Relaxed structures from a DFT study of interstitial F in In2O3 (Ia-3)

They can include metastable forms and reference structures, such as a clean host or a free molecule. Learned potentials proposed many of the starting structures, and made any amorphous part.

A periodic cell (FIn64O96, charge +1, net moment 2 μB), relaxed in HSE06:
161
Lattice="-10.1395 0 10.1395 -10.1395 0 -10.1395 0 -10.1395 -10.1395" pbc="T T T"
In -10.484 -10.137 -17.746
O -8.949 -9.019 -16.764
O -11.708 -8.944 -16.329
In -10.148 -7.611 -15.544
In -7.617 -9.797 -15.208
O -13.6 -8.938 -14.066
O -9.043 -8.578 -13.994
O -11.255 -6.658 -13.987
O -6.279 -9.029 -13.652
In -4.728 -10.138 -12.693
In -7.59 -7.605 -12.683
In -10.483 -5.069 -12.684
In -12.691 -7.589 -12.637
O -8.92 -6.162 -11.722
O -11.33 -9.047 -11.556
O -3.939 -8.59 -11.371
O -8.564 -8.937 -11.262
O -14.097 -8.586 -11.323
O -6.175 -6.64 -11.339
O -11.261 -3.528 -11.335
O -11.689 -6.271 -11.238
In -10.073 -7.55 -10.522
In -2.523 -9.816 -10.165
In -12.761 -9.861 -10.1
In -7.583 -5.402 -10.133
In -12.657 -4.718 -10.117
In -15.243 -7.603 -9.808
In -5.06 -7.617 -9.814
In -10.135 -2.527 -9.81
O -13.678 -6.242 -9.062
O -16.794 -8.937 -9.025
O -6.644 -8.942 -9.024
O -11.244 -8.59 -9.019
O -3.503 -6.275 -9.032
O -8.58 -3.882 -9.025
O -11.706 -1.201 -9.031
O -1.113 -8.578 -8.943
O -9.029 -6.641 -8.948
O -14.096 -3.489 -8.938
O -14.042 -9.005 -8.583
O -3.875 -9.035 -8.604
O -16.416 -6.176 -8.576
O -6.265 -6.194 -8.579
O -11.333 -3.95 -8.566
O -8.949 -1.115 -8.562
In -15.601 -10.132 -7.623
In -5.407 -10.131 -7.607
In -17.759 -7.594 -7.599
In -7.607 -7.603 -7.598
In -2.533 -7.616 -7.618
In -12.761 -7.502 -7.65
In -9.8 -5.07 -7.594
In -4.732 -5.085 -7.61
In -14.898 -5.029 -7.613
In -12.672 -2.521 -7.597
In -7.616 -2.539 -7.605
O -8.975 -9.038 -6.627
O -11.352 -6.191 -6.645
O -1.196 -6.19 -6.628
O -6.269 -3.96 -6.64
O -16.417 -3.939 -6.628
O -14.012 -1.099 -6.629
O -11.777 -8.923 -6.503
O -16.336 -8.568 -6.272
O -6.181 -8.564 -6.27
O -14.137 -6.59 -6.282
O -3.95 -6.648 -6.269
O -9.027 -3.504 -6.261
O -11.252 -1.559 -6.25
O -18.719 -6.256 -6.17
O -8.589 -6.272 -6.195
O -13.648 -3.858 -6.183
O -3.514 -3.886 -6.183
O -6.642 -1.194 -6.181
In -10.157 -7.657 -5.404
In -15.207 -2.518 -5.407
In -5.075 -2.541 -5.432
In -7.575 -9.773 -5.061
In -12.679 -5.397 -5.073
In -2.537 -5.438 -5.076
In -17.743 -4.718 -5.068
In -7.608 -4.731 -5.081
In -12.664 -0.335 -5.064
In -15.243 -7.571 -4.741
In -5.048 -7.607 -4.724
In -10.133 -2.53 -4.722
F -11.088 -9.667 -4.21
O -13.709 -8.914 -4.03
O -16.781 -6.253 -3.953
O -6.603 -6.236 -3.972
O -11.692 -3.869 -3.956
O -1.585 -3.9 -3.965
O -8.871 -8.464 -3.887
O -11.255 -6.64 -3.903
O -16.326 -3.494 -3.876
O -6.158 -3.474 -3.871
O -14.077 -1.564 -3.872
O -3.855 -1.534 -3.932
O -8.577 -1.196 -3.949
O -6.21 -9.011 -3.5
O -14.007 -6.183 -3.516
O -3.867 -6.18 -3.493
O -19.081 -3.95 -3.503
O -8.932 -3.957 -3.507
O -11.331 -1.088 -3.47
In -12.649 -7.636 -2.575
In -9.695 -10.03 -2.531
In -7.557 -7.562 -2.526
In -15.542 -5.068 -2.54
In -10.475 -5.076 -2.543
In -5.429 -5.067 -2.546
In -2.665 -2.66 -2.53
In -17.738 -2.519 -2.535
In -12.668 -2.545 -2.536
In -7.604 -2.533 -2.538
In -14.854 -0.009 -2.54
In -9.78 -0.008 -2.516
O -8.94 -6.166 -1.552
O -14.01 -3.958 -1.571
O -16.39 -1.113 -1.568
O -6.266 -1.108 -1.578
O -11.309 -9.018 -1.546
O -3.909 -4.009 -1.522
O -6.176 -6.612 -1.193
O -11.251 -3.506 -1.194
O -19.121 -1.556 -1.176
O -9.018 -1.562 -1.182
O -8.534 -8.907 -1.096
O -11.707 -6.266 -1.141
O -16.77 -3.878 -1.123
O -6.645 -3.864 -1.115
O -13.648 -1.222 -1.107
O -3.533 -1.222 -1.135
In -10.144 -7.589 -0.335
In -15.22 -2.552 -0.343
In -5.093 -2.53 -0.326
In -7.616 -5.398 0.006
In -12.678 -4.741 -0.014
In -17.742 -0.348 0.004
In -7.596 -0.339 -0.003
In -10.136 -2.553 0.337
O -8.576 -3.87 1.127
O -9.034 -6.627 1.205
O -14.097 -3.521 1.189
O -16.334 -1.571 1.191
O -6.195 -1.558 1.198
O -11.708 -1.2 1.164
O -11.335 -3.958 1.568
O -8.944 -1.131 1.563
In -9.8 -5.073 2.543
In -12.681 -2.578 2.543
In -7.6 -2.53 2.541
In -10.45 -0.09 2.569
O -14.058 -1.136 3.426
O -9.036 -3.49 3.87
O -11.314 -1.558 3.988
O -6.633 -1.183 3.955
In -12.805 -0.231 4.895
In -10.116 -2.56 5.428
O -8.577 -1.161 6.181
O -11.098 -1.484 7.156

A periodic cell (FIn64O96, net moment 1 μB), relaxed in HSE06:
161
Lattice="-10.1395 0 10.1395 -10.1395 0 -10.1395 0 -10.1395 -10.1395" pbc="T T T"
O -8.945 -9.018 -16.776
O -11.704 -8.948 -16.326
In -10.141 -7.608 -15.555
In -7.61 -9.796 -15.21
O -13.622 -8.944 -14.102
O -9.029 -8.574 -14.018
O -11.247 -6.638 -14.018
O -6.285 -9.03 -13.644
In -4.736 -10.137 -12.68
In -12.67 -7.604 -12.679
In -7.605 -7.608 -12.676
In -10.483 -5.076 -12.679
O -11.335 -9.031 -11.73
O -8.939 -6.182 -11.713
O -8.573 -8.946 -11.262
O -14.092 -8.567 -11.34
O -3.942 -8.59 -11.349
O -6.18 -6.644 -11.336
O -11.706 -6.267 -11.257
O -11.259 -3.532 -11.327
In -10.132 -7.604 -10.504
In -2.527 -9.817 -10.154
In -12.673 -9.792 -10.144
In -7.602 -5.415 -10.138
In -12.658 -4.733 -10.116
In -15.219 -7.606 -9.803
In -5.067 -7.614 -9.804
In -10.133 -2.534 -9.805
O -16.788 -8.936 -9.022
O -6.645 -8.943 -9.021
O -11.256 -8.567 -9.003
O -9.024 -6.638 -8.951
O -3.503 -6.272 -9.031
O -13.668 -6.246 -9.045
O -8.575 -3.88 -9.022
O -11.705 -1.203 -9.033
O -1.113 -8.577 -8.932
O -14.099 -3.495 -8.936
O -14.034 -9.015 -8.596
O -3.877 -9.034 -8.59
O -16.412 -6.178 -8.574
O -6.264 -6.191 -8.576
O -11.331 -3.954 -8.566
O -8.946 -1.117 -8.557
In -12.683 -7.549 -7.672
In -15.579 -10.126 -7.626
In -10.503 -10.125 -7.614
In -5.415 -10.131 -7.603
In -17.75 -7.594 -7.6
In -7.619 -7.602 -7.597
In -2.535 -7.615 -7.613
In -14.883 -5.053 -7.6
In -9.795 -5.08 -7.595
In -4.73 -5.078 -7.613
In -12.674 -2.532 -7.602
In -7.61 -2.539 -7.603
In -10.483 -0.001 -7.605
O -8.973 -9.032 -6.619
O -11.338 -6.178 -6.631
O -1.194 -6.19 -6.642
O -6.267 -3.959 -6.636
O -16.416 -3.94 -6.632
O -14.016 -1.107 -6.637
O -11.789 -8.903 -6.363
O -16.331 -8.568 -6.268
O -6.186 -8.564 -6.268
O -14.114 -6.611 -6.28
O -3.951 -6.643 -6.274
O -9.023 -3.506 -6.261
O -11.253 -1.568 -6.267
O -18.713 -6.253 -6.177
O -8.585 -6.274 -6.181
O -13.647 -3.863 -6.179
O -3.512 -3.882 -6.188
O -6.637 -1.192 -6.183
In -10.175 -7.668 -5.391
In -15.209 -2.524 -5.409
In -5.071 -2.538 -5.427
In -7.587 -9.771 -5.057
In -12.678 -5.416 -5.076
In -2.534 -5.43 -5.082
In -17.742 -4.718 -5.065
In -7.608 -4.733 -5.077
In -12.667 -0.347 -5.071
In -15.234 -7.574 -4.736
In -5.054 -7.608 -4.728
In -10.139 -2.542 -4.728
F -11.1 -9.75 -4.113
O -13.721 -8.921 -3.986
O -6.605 -6.238 -3.965
O -11.698 -3.887 -3.953
O -1.59 -3.896 -3.964
O -8.578 -1.198 -3.957
O -8.886 -8.473 -3.872
O -11.257 -6.65 -3.881
O -16.781 -6.255 -3.949
O -16.324 -3.499 -3.873
O -6.161 -3.475 -3.869
O -14.085 -1.568 -3.874
O -3.86 -1.538 -3.919
O -6.219 -9.012 -3.494
O -14.009 -6.183 -3.503
O -3.867 -6.179 -3.506
O -19.082 -3.95 -3.5
O -8.934 -3.961 -3.505
O -11.33 -1.128 -3.509
In -12.652 -7.641 -2.559
In -9.687 -10.046 -2.501
In -7.558 -7.566 -2.52
In -15.544 -5.071 -2.531
In -10.479 -5.079 -2.538
In -5.426 -5.073 -2.544
In -2.667 -2.661 -2.523
In -17.732 -2.525 -2.529
In -12.666 -2.541 -2.536
In -7.612 -2.53 -2.536
In -14.844 0 -2.535
In -9.798 -0.002 -2.543
O -14.009 -3.951 -1.567
O -16.379 -1.114 -1.565
O -6.273 -1.112 -1.57
O -11.306 -9.019 -1.52
O -8.94 -6.167 -1.548
O -3.914 -4.009 -1.518
O -6.175 -6.613 -1.186
O -11.25 -3.506 -1.189
O -19.1 -1.563 -1.157
O -9.031 -1.562 -1.189
O -8.53 -8.909 -1.081
O -11.708 -6.266 -1.127
O -16.766 -3.881 -1.115
O -6.649 -3.866 -1.115
O -13.623 -1.197 -1.11
O -3.541 -1.222 -1.124
In -10.144 -7.588 -0.326
In -15.2 -2.535 -0.343
In -5.1 -2.533 -0.318
In -7.612 -5.397 0.011
In -12.674 -4.733 -0.006
In -17.729 -0.351 0.014
In -7.616 -0.337 0.001
In -10.144 -2.533 0.348
O -8.576 -3.862 1.128
O -9.03 -6.623 1.207
O -14.09 -3.513 1.193
O -16.326 -1.573 1.195
O -6.205 -1.557 1.203
O -11.713 -1.198 1.15
O -11.334 -3.955 1.573
O -8.962 -1.107 1.575
In -9.797 -5.067 2.542
In -12.669 -2.556 2.548
In -7.617 -2.516 2.549
O -14.058 -1.134 3.443
O -9.036 -3.492 3.878
O -11.31 -1.55 3.982
O -6.636 -1.182 3.962
In -12.799 -0.225 4.916
In -10.124 -2.547 5.43
O -8.57 -1.165 6.193
O -11.071 -1.525 7.21

A periodic cell (FIn64O96, charge -1), relaxed in HSE06:
161
Lattice="-10.1395 0 10.1395 -10.1395 0 -10.1395 0 -10.1395 -10.1395" pbc="T T T"
O -8.945 -9.025 -16.775
O -11.705 -8.948 -16.32
In -10.14 -7.611 -15.556
In -7.606 -9.795 -15.211
O -13.62 -8.947 -14.104
O -9.03 -8.574 -14.018
O -11.246 -6.66 -14.017
O -6.303 -9.03 -13.637
In -12.667 -7.612 -12.683
In -7.607 -7.606 -12.678
In -10.488 -5.083 -12.677
O -11.333 -9.034 -11.73
O -8.942 -6.187 -11.711
O -8.573 -8.948 -11.258
O -14.091 -8.571 -11.345
O -3.946 -8.577 -11.348
O -6.186 -6.636 -11.336
O -11.709 -6.275 -11.259
O -11.253 -3.54 -11.308
In -10.135 -7.605 -10.501
In -12.673 -9.792 -10.153
In -2.546 -9.804 -10.128
In -7.603 -5.413 -10.137
In -12.666 -4.734 -10.13
In -15.22 -7.614 -9.804
In -5.065 -7.607 -9.809
In -10.137 -2.537 -9.8
O -16.794 -8.945 -9.03
O -6.643 -8.943 -9.024
O -11.262 -8.564 -9.008
O -9.023 -6.636 -8.953
O -13.662 -6.259 -9.04
O -3.504 -6.266 -9.024
O -8.575 -3.879 -9.019
O -11.709 -1.202 -9.02
O -1.11 -8.567 -8.908
O -14.098 -3.505 -8.939
O -14.042 -9.027 -8.61
O -3.882 -9.023 -8.574
O -16.411 -6.182 -8.575
O -6.261 -6.189 -8.575
O -11.334 -3.96 -8.557
O -8.949 -1.117 -8.57
In -10.508 -10.128 -7.625
In -5.419 -10.134 -7.604
In -17.748 -7.605 -7.606
In -12.694 -7.587 -7.647
In -7.62 -7.603 -7.596
In -2.534 -7.607 -7.603
In -14.877 -5.063 -7.603
In -9.798 -5.083 -7.591
In -4.727 -5.067 -7.607
In -12.674 -2.536 -7.602
In -7.606 -2.534 -7.605
In -10.484 -0.001 -7.604
O -8.974 -9.024 -6.632
O -11.341 -6.199 -6.634
O -1.192 -6.188 -6.637
O -16.412 -3.945 -6.635
O -6.261 -3.949 -6.636
O -14.017 -1.11 -6.639
O -11.804 -8.972 -6.373
O -16.33 -8.57 -6.273
O -6.181 -8.566 -6.271
O -14.112 -6.613 -6.276
O -3.953 -6.641 -6.268
O -9.023 -3.499 -6.261
O -11.254 -1.565 -6.265
O -18.711 -6.262 -6.18
O -8.577 -6.261 -6.188
O -13.65 -3.864 -6.183
O -3.504 -3.883 -6.188
O -6.641 -1.191 -6.187
In -10.18 -7.655 -5.379
In -15.213 -2.528 -5.412
In -5.057 -2.52 -5.413
In -7.585 -9.772 -5.059
In -12.674 -5.398 -5.07
In -2.535 -5.431 -5.075
In -17.745 -4.721 -5.064
In -7.603 -4.73 -5.073
In -12.669 -0.347 -5.071
In -15.222 -7.594 -4.735
In -5.057 -7.607 -4.723
In -10.139 -2.534 -4.726
F -11.207 -9.073 -4.004
O -13.751 -8.951 -3.976
O -16.776 -6.258 -3.954
O -6.6 -6.238 -3.958
O -11.713 -3.837 -3.961
O -8.575 -1.195 -3.956
O -8.837 -8.475 -3.903
O -11.234 -6.528 -3.882
O -1.577 -3.938 -3.948
O -16.326 -3.498 -3.874
O -6.181 -3.486 -3.876
O -14.092 -1.567 -3.878
O -3.941 -1.564 -3.869
O -6.202 -9.017 -3.495
O -14.001 -6.194 -3.507
O -3.866 -6.189 -3.501
O -19.079 -3.959 -3.496
O -8.938 -3.949 -3.501
O -11.332 -1.11 -3.505
In -9.831 -10.099 -2.586
In -12.61 -7.669 -2.6
In -7.563 -7.586 -2.517
In -15.541 -5.075 -2.538
In -10.475 -5.057 -2.525
In -5.406 -5.059 -2.544
In -2.553 -2.577 -2.517
In -17.754 -2.52 -2.533
In -12.672 -2.533 -2.537
In -7.604 -2.532 -2.536
In -14.849 -0.005 -2.535
In -9.793 0 -2.542
In -4.742 0 -2.536
O -14.013 -3.954 -1.567
O -16.397 -1.117 -1.567
O -6.276 -1.113 -1.56
O -11.328 -9.046 -1.459
O -8.934 -6.167 -1.544
O -3.881 -3.97 -1.549
O -6.17 -6.618 -1.19
O -11.256 -3.504 -1.189
O -19.162 -1.563 -1.191
O -9.03 -1.568 -1.193
O -8.576 -8.939 -1.13
O -11.703 -6.278 -1.125
O -16.775 -3.879 -1.12
O -6.635 -3.869 -1.113
O -13.638 -1.198 -1.117
O -3.527 -1.206 -1.098
In -10.14 -7.606 -0.329
In -15.212 -2.537 -0.344
In -5.077 -2.533 -0.333
In -7.607 -5.402 0.006
In -12.672 -4.739 -0.006
In -17.759 -0.342 -0.014
In -7.612 -0.342 0.002
In -10.146 -2.534 0.348
O -8.575 -3.867 1.124
O -11.714 -1.2 1.11
O -9.028 -6.63 1.205
O -14.091 -3.505 1.191
O -16.331 -1.565 1.19
O -6.195 -1.565 1.202
O -11.337 -3.954 1.571
O -8.955 -1.11 1.566
In -9.798 -5.067 2.541
In -12.677 -2.526 2.55
In -7.619 -2.521 2.548
In -15.549 -0.003 2.533
O -14.019 -1.118 3.507
O -9.03 -3.503 3.884
O -11.255 -1.562 3.903
O -6.637 -1.185 3.959
In -12.624 -0.309 5.11
In -10.151 -2.555 5.437
O -8.578 -1.166 6.185
O -11.308 -1.303 6.734

A periodic cell (FIn64O96, charge +1, net moment 2 μB), relaxed in DD-r2SCAN (23.2% exact exchange):
161
Lattice="-10.079 0 10.079 -10.079 0 -10.079 0 -10.079 -10.079" pbc="T T T"
In -10.419 -10.077 -17.643
O -8.892 -8.969 -16.668
O -11.637 -8.889 -16.231
In -10.086 -7.566 -15.453
In -7.571 -9.741 -15.119
O -13.517 -8.885 -13.986
O -8.991 -8.526 -13.91
O -11.183 -6.62 -13.902
O -6.241 -8.979 -13.573
In -12.609 -7.551 -12.561
In -7.542 -7.56 -12.611
In -10.419 -5.038 -12.61
O -8.859 -6.118 -11.658
O -11.261 -8.994 -11.477
O -14.016 -8.539 -11.259
O -3.918 -8.54 -11.307
O -6.134 -6.601 -11.275
O -11.194 -3.507 -11.271
O -8.508 -8.881 -11.196
O -11.617 -6.236 -11.168
In -10.005 -7.5 -10.471
In -2.507 -9.76 -10.109
In -7.536 -5.369 -10.074
In -12.58 -4.692 -10.057
In -12.686 -9.809 -10.046
In -15.151 -7.559 -9.753
In -5.029 -7.574 -9.758
In -10.075 -2.513 -9.757
O -16.691 -8.883 -8.976
O -6.604 -8.888 -8.974
O -11.158 -8.539 -8.96
O -13.597 -6.209 -9.013
O -3.481 -6.241 -8.982
O -8.528 -3.857 -8.976
O -11.636 -1.197 -8.982
O -1.102 -8.528 -8.892
O -8.978 -6.603 -8.895
O -14.013 -3.468 -8.885
O -3.848 -8.986 -8.555
O -13.95 -8.956 -8.535
O -6.229 -6.156 -8.529
O -16.32 -6.137 -8.526
O -11.266 -3.93 -8.515
O -8.892 -1.107 -8.515
In -15.506 -10.073 -7.58
In -5.373 -10.071 -7.564
In -7.562 -7.559 -7.553
In -2.516 -7.572 -7.575
In -17.652 -7.55 -7.556
In -12.694 -7.458 -7.598
In -4.704 -5.057 -7.565
In -14.81 -4.998 -7.571
In -9.743 -5.042 -7.55
In -12.594 -2.507 -7.553
In -7.57 -2.525 -7.562
O -8.916 -8.992 -6.59
O -11.29 -6.155 -6.61
O -1.189 -6.151 -6.592
O -16.321 -3.919 -6.591
O -6.233 -3.94 -6.603
O -13.925 -1.09 -6.593
O -11.703 -8.871 -6.474
O -16.234 -8.519 -6.239
O -6.139 -8.512 -6.236
O -3.926 -6.611 -6.236
O -14.061 -6.549 -6.245
O -8.542 -6.241 -6.155
O -8.975 -3.485 -6.228
O -11.18 -1.551 -6.218
O -18.606 -6.222 -6.133
O -3.492 -3.864 -6.144
O -13.566 -3.834 -6.146
O -6.602 -1.191 -6.143
In -10.105 -7.623 -5.373
In -15.116 -2.504 -5.377
In -5.042 -2.525 -5.401
In -7.563 -4.707 -5.053
In -7.527 -9.715 -5.033
In -12.604 -5.365 -5.044
In -2.52 -5.408 -5.046
In -17.637 -4.69 -5.04
In -12.587 -0.335 -5.036
In -5.015 -7.564 -4.698
In -15.153 -7.526 -4.713
In -10.071 -2.515 -4.697
F -11.012 -9.601 -4.194
O -13.623 -8.858 -4.01
O -6.56 -6.201 -3.954
O -8.816 -8.411 -3.865
O -11.186 -6.603 -3.881
O -16.682 -6.217 -3.934
O -1.574 -3.875 -3.947
O -11.622 -3.846 -3.939
O -16.226 -3.473 -3.854
O -13.996 -1.558 -3.851
O -3.828 -1.524 -3.912
O -8.527 -1.19 -3.929
O -6.116 -3.452 -3.848
O -6.174 -8.961 -3.48
O -13.922 -6.144 -3.496
O -3.839 -6.143 -3.471
O -18.965 -3.928 -3.485
O -8.875 -3.937 -3.489
O -11.267 -1.082 -3.452
In -12.573 -7.591 -2.561
In -9.636 -9.966 -2.523
In -7.509 -7.516 -2.514
In -15.45 -5.038 -2.527
In -10.411 -5.049 -2.533
In -5.395 -5.038 -2.534
In -2.652 -2.65 -2.519
In -17.633 -2.503 -2.523
In -12.593 -2.533 -2.526
In -7.558 -2.518 -2.526
In -14.766 -0.012 -2.528
In -9.729 -0.006 -2.5
In -4.698 0 -2.542
O -13.925 -3.939 -1.564
O -16.295 -1.104 -1.561
O -6.229 -1.1 -1.572
O -11.243 -8.969 -1.542
O -8.883 -6.127 -1.547
O -3.886 -3.992 -1.512
O -6.134 -6.572 -1.19
O -11.181 -3.487 -1.192
O -8.967 -1.552 -1.18
O -19.013 -1.545 -1.177
O -8.481 -8.851 -1.089
O -11.637 -6.232 -1.134
O -16.672 -3.853 -1.117
O -6.607 -3.839 -1.108
O -13.568 -1.223 -1.103
O -3.51 -1.219 -1.13
In -10.082 -7.545 -0.335
In -15.13 -2.54 -0.342
In -5.062 -2.517 -0.326
In -7.569 -5.366 0.003
In -12.601 -4.715 -0.016
In -17.636 -0.346 0
In -7.549 -0.337 -0.007
In -10.075 -2.539 0.33
O -8.523 -3.847 1.115
O -8.981 -6.589 1.197
O -14.015 -3.502 1.183
O -16.233 -1.564 1.183
O -6.153 -1.549 1.191
O -11.636 -1.193 1.153
O -11.269 -3.937 1.556
O -8.886 -1.125 1.55
In -9.741 -5.044 2.525
In -12.606 -2.564 2.527
In -7.553 -2.517 2.522
In -10.382 -0.103 2.562
O -13.971 -1.128 3.401
O -8.985 -3.469 3.841
O -6.593 -1.179 3.931
O -11.246 -1.552 3.964
In -12.724 -0.223 4.861
In -10.055 -2.547 5.393
O -8.528 -1.156 6.137
O -11.037 -1.469 7.113

A periodic cell (FIn64O96, net moment 1 μB), relaxed in DD-r2SCAN (23.2% exact exchange):
161
Lattice="-10.079 0 10.079 -10.079 0 -10.079 0 -10.079 -10.079" pbc="T T T"
O -8.889 -8.969 -16.676
O -11.634 -8.894 -16.224
In -10.08 -7.563 -15.461
In -7.565 -9.739 -15.119
O -13.539 -8.888 -14.018
O -8.977 -8.523 -13.931
O -11.176 -6.598 -13.931
O -6.248 -8.98 -13.561
In -12.594 -7.559 -12.601
In -7.559 -7.563 -12.599
In -10.42 -5.046 -12.601
O -11.27 -8.981 -11.66
O -8.883 -6.143 -11.642
O -14.011 -8.516 -11.273
O -3.921 -8.54 -11.281
O -6.14 -6.605 -11.269
O -11.193 -3.511 -11.26
O -8.521 -8.892 -11.191
O -11.636 -6.233 -11.185
In -10.071 -7.56 -10.44
In -2.512 -9.761 -10.093
In -12.597 -9.736 -10.082
In -7.556 -5.383 -10.075
In -12.582 -4.706 -10.053
In -15.129 -7.562 -9.743
In -5.037 -7.57 -9.744
In -10.073 -2.52 -9.747
O -16.688 -8.882 -8.969
O -6.606 -8.889 -8.968
O -13.589 -6.21 -8.993
O -3.482 -6.238 -8.978
O -8.525 -3.856 -8.97
O -11.635 -1.199 -8.98
O -11.186 -8.517 -8.947
O -1.104 -8.527 -8.877
O -8.974 -6.6 -8.894
O -14.017 -3.474 -8.877
O -13.948 -8.966 -8.543
O -3.851 -8.986 -8.537
O -6.229 -6.153 -8.522
O -16.317 -6.139 -8.519
O -11.265 -3.935 -8.511
O -8.891 -1.109 -8.506
In -15.485 -10.067 -7.579
In -10.44 -10.066 -7.569
In -5.382 -10.072 -7.555
In -17.644 -7.55 -7.553
In -2.519 -7.572 -7.567
In -12.608 -7.502 -7.628
In -14.795 -5.023 -7.553
In -4.703 -5.049 -7.565
In -12.598 -2.518 -7.553
In -7.564 -2.526 -7.557
In -10.419 -0.002 -7.559
In -7.575 -7.558 -7.549
In -9.737 -5.052 -7.547
O -8.917 -8.984 -6.578
O -1.189 -6.152 -6.602
O -11.273 -6.141 -6.59
O -16.321 -3.92 -6.591
O -6.231 -3.939 -6.594
O -13.93 -1.099 -6.595
O -11.722 -8.849 -6.327
O -16.231 -8.519 -6.231
O -6.146 -8.513 -6.231
O -14.033 -6.574 -6.243
O -3.93 -6.605 -6.237
O -8.971 -3.486 -6.225
O -11.182 -1.56 -6.23
O -18.602 -6.219 -6.135
O -8.536 -6.242 -6.138
O -3.49 -3.858 -6.146
O -13.566 -3.84 -6.137
O -6.598 -1.189 -6.142
In -10.12 -7.631 -5.354
In -15.118 -2.51 -5.375
In -5.04 -2.523 -5.393
In -2.518 -5.398 -5.051
In -7.54 -9.713 -5.026
In -12.602 -5.385 -5.044
In -17.637 -4.691 -5.033
In -7.563 -4.708 -5.046
In -12.591 -0.345 -5.038
In -5.023 -7.563 -4.699
In -15.142 -7.53 -4.707
In -10.078 -2.529 -4.7
F -11.025 -9.671 -4.096
O -13.636 -8.867 -3.961
O -11.188 -6.612 -3.853
O -16.682 -6.221 -3.927
O -6.564 -6.204 -3.942
O -11.628 -3.863 -3.931
O -1.578 -3.869 -3.941
O -3.835 -1.53 -3.893
O -8.526 -1.194 -3.935
O -8.83 -8.418 -3.846
O -16.225 -3.478 -3.846
O -6.119 -3.454 -3.841
O -14.003 -1.56 -3.847
O -6.182 -8.962 -3.471
O -13.923 -6.145 -3.48
O -3.84 -6.139 -3.483
O -18.967 -3.928 -3.477
O -8.878 -3.941 -3.483
O -11.264 -1.12 -3.486
In -9.628 -9.981 -2.489
In -12.576 -7.597 -2.542
In -7.51 -7.521 -2.502
In -10.416 -5.05 -2.523
In -15.451 -5.041 -2.514
In -5.394 -5.043 -2.527
In -2.654 -2.652 -2.506
In -17.628 -2.51 -2.512
In -12.59 -2.528 -2.52
In -7.566 -2.516 -2.519
In -14.755 -0.002 -2.518
In -9.74 -0.003 -2.527
In -4.708 0.001 -2.524
O -13.924 -3.932 -1.557
O -16.284 -1.104 -1.555
O -6.237 -1.104 -1.559
O -11.24 -8.971 -1.512
O -8.884 -6.128 -1.537
O -3.891 -3.992 -1.503
O -6.134 -6.573 -1.178
O -11.179 -3.488 -1.184
O -18.994 -1.552 -1.154
O -8.979 -1.554 -1.183
O -8.478 -8.853 -1.07
O -11.639 -6.233 -1.116
O -16.667 -3.856 -1.104
O -6.611 -3.841 -1.104
O -13.542 -1.194 -1.099
O -3.518 -1.22 -1.113
In -10.083 -7.544 -0.322
In -15.11 -2.522 -0.339
In -5.07 -2.521 -0.312
In -7.566 -5.365 0.014
In -12.598 -4.708 -0.005
In -17.624 -0.348 0.015
In -7.57 -0.335 0.003
In -10.084 -2.519 0.346
O -8.525 -3.838 1.121
O -11.644 -1.194 1.141
O -8.979 -6.586 1.203
O -14.009 -3.493 1.19
O -16.226 -1.565 1.191
O -6.165 -1.549 1.2
O -11.269 -3.935 1.565
O -8.906 -1.099 1.566
In -9.739 -5.038 2.528
In -12.594 -2.541 2.535
In -7.572 -2.502 2.535
O -13.971 -1.127 3.424
O -8.985 -3.473 3.854
O -6.596 -1.178 3.943
O -11.24 -1.539 3.959
In -12.719 -0.223 4.891
In -10.063 -2.532 5.396
O -8.522 -1.16 6.153
O -11.014 -1.505 7.167
